Relaxed crystal structures

Li5Si2 (R-3m), relaxed in PBE:
{"group": "R-3m", "cell": {"a": 4.386, "c": 17.897}, "sites": [["Si", "6c", 0, 0, 0.0672], ["Li", "6c", 0, 0, 0.2104], ["Li", "6c", 0, 0, 0.3529], ["Li", "3b", 0, 0, 0.5]]}

Li3Si (P42/mnm), relaxed in PBE:
{"group": "P4_2/mnm", "cell": {"a": 6.651, "c": 6.734}, "sites": [["Si", "4f", 0.3705, 0.3705, 0], ["Li", "4c", 0, 0.5, 0], ["Li", "8j", 0.1701, 0.1701, 0.2565]]}

Li7Si3 (C2/m), relaxed in PBE:
{"group": "C2/m", "cell": {"a": 7.571, "b": 13.119, "c": 6.49, "beta": 112.76}, "sites": [["Si", "4i", 0.4428, 0, 0.3024], ["Si", "8j", 0.4306, 0.3242, 0.3034], ["Li", "4i", 0.268, 0, 0.8646], ["Li", "8j", 0.3049, 0.3464, 0.8803], ["Li", "4i", 0.1316, 0, 0.4028], ["Li", "8j", 0.1521, 0.3351, 0.451], ["Li", "4g", 0, 0.3315, 0]]}

Li3Si (C2/m), relaxed in PBE:
{"group": "C2/m", "cell": {"a": 8.615, "b": 4.519, "c": 6.855, "beta": 99.64}, "sites": [["Si", "4i", 0.55, 0, 0.3471], ["Li", "4i", 0.6401, 0, 0.0108], ["Li", "4i", 0.2244, 0, 0.3304], ["Li", "4i", 0.8939, 0, 0.3304]]}

Li7Si2 (C2/m), relaxed in PBE:
{"group": "C2/m", "cell": {"a": 9.785, "b": 4.39, "c": 6.488, "beta": 102.2}, "sites": [["Si", "4i", 0.5485, 0, 0.3418], ["Li", "4i", 0.6487, 0, 0.0115], ["Li", "4i", 0.2284, 0, 0.3344], ["Li", "4i", 0.8942, 0, 0.3446], ["Li", "2a", 0, 0, 0]]}

Li3Si (C2/m), relaxed in PBE:
{"group": "C2/m", "cell": {"a": 12.466, "b": 4.425, "c": 9.256, "beta": 126.29}, "sites": [["Si", "2a", 0, 0, 0], ["Si", "4i", 0.8825, 0, 0.4413], ["Li", "4i", 0.3598, 0, 0.6409], ["Li", "2d", 0, 0.5, 0.5], ["Li", "4i", 0.0624, 0, 0.7884], ["Li", "4i", 0.6322, 0, 0.0506], ["Li", "4i", 0.2406, 0, 0.2692]]}

Li3Si (Cmmm), relaxed in PBE:
{"group": "Cmmm", "cell": {"a": 9.114, "b": 12.878, "c": 4.445}, "sites": [["Li", "4e", 0.25, 0.25, 0], ["Li", "4g", 0.1704, 0, 0], ["Li", "4i", 0, 0.3987, 0], ["Li", "4j", 0, 0.303, 0.5], ["Li", "8q", 0.1508, 0.1275, 0.5], ["Si", "4h", 0.3748, 0, 0.5], ["Si", "4i", 0, 0.1782, 0]]}

Li3Si (Cmmm), relaxed in PBE:
{"group": "Cmmm", "cell": {"a": 8.966, "b": 12.77, "c": 4.412}, "sites": [["Li", "4g", 0.1404, 0, 0], ["Li", "4j", 0, 0.3152, 0.5], ["Li", "8p", 0.1651, 0.353, 0], ["Li", "8q", 0.1507, 0.1373, 0.5], ["Si", "4h", 0.3689, 0, 0.5], ["Si", "4i", 0, 0.1833, 0]]}

Li3Si (Cm), relaxed in PBE:
{"group": "Cm", "cell": {"a": 12.542, "b": 4.448, "c": 7.782, "beta": 118.23}, "sites": [["Si", "2a", 0, 0, 0], ["Si", "2a", 0.4123, 0, 0.4737], ["Si", "2a", 0.6223, 0, 0.5807], ["Li", "2a", 0.2308, 0, 0.1227], ["Li", "2a", 0.787, 0, 0.9284], ["Li", "2a", 0.1732, 0, 0.4], ["Li", "2a", 0.8345, 0, 0.5855], ["Li", "2a", 0.0678, 0, 0.7073], ["Li", "2a", 0.9453, 0, 0.316], ["Li", "2a", 0.5117, 0, 0.1922], ["Li", "2a", 0.5515, 0, 0.8666], ["Li", "2a", 0.3369, 0, 0.7918]]}

Li3Si (Cm), relaxed in PBE:
{"group": "Cm", "cell": {"a": 14.859, "b": 4.422, "c": 7.848, "beta": 97.68}, "sites": [["Si", "2a", 0, 0, 0], ["Si", "2a", 0.3091, 0, 0.2531], ["Si", "2a", 0.4168, 0, 0.5017], ["Si", "2a", 0.7149, 0, 0.7394], ["Li", "2a", 0.1327, 0, 0.2399], ["Li", "2a", 0.5878, 0, 0.4972], ["Li", "2a", 0.8882, 0, 0.6955], ["Li", "2a", 0.821, 0, 0.0399], ["Li", "2a", 0.9415, 0, 0.3271], ["Li", "2a", 0.7704, 0, 0.4109], ["Li", "2a", 0.2514, 0, 0.5863], ["Li", "2a", 0.4739, 0, 0.1764], ["Li", "2a", 0.069, 0, 0.7003], ["Li", "2a", 0.5895, 0, 0.9385], ["Li", "2a", 0.3985, 0, 0.8621], ["Li", "2a", 0.2086, 0, 0.9385]]}
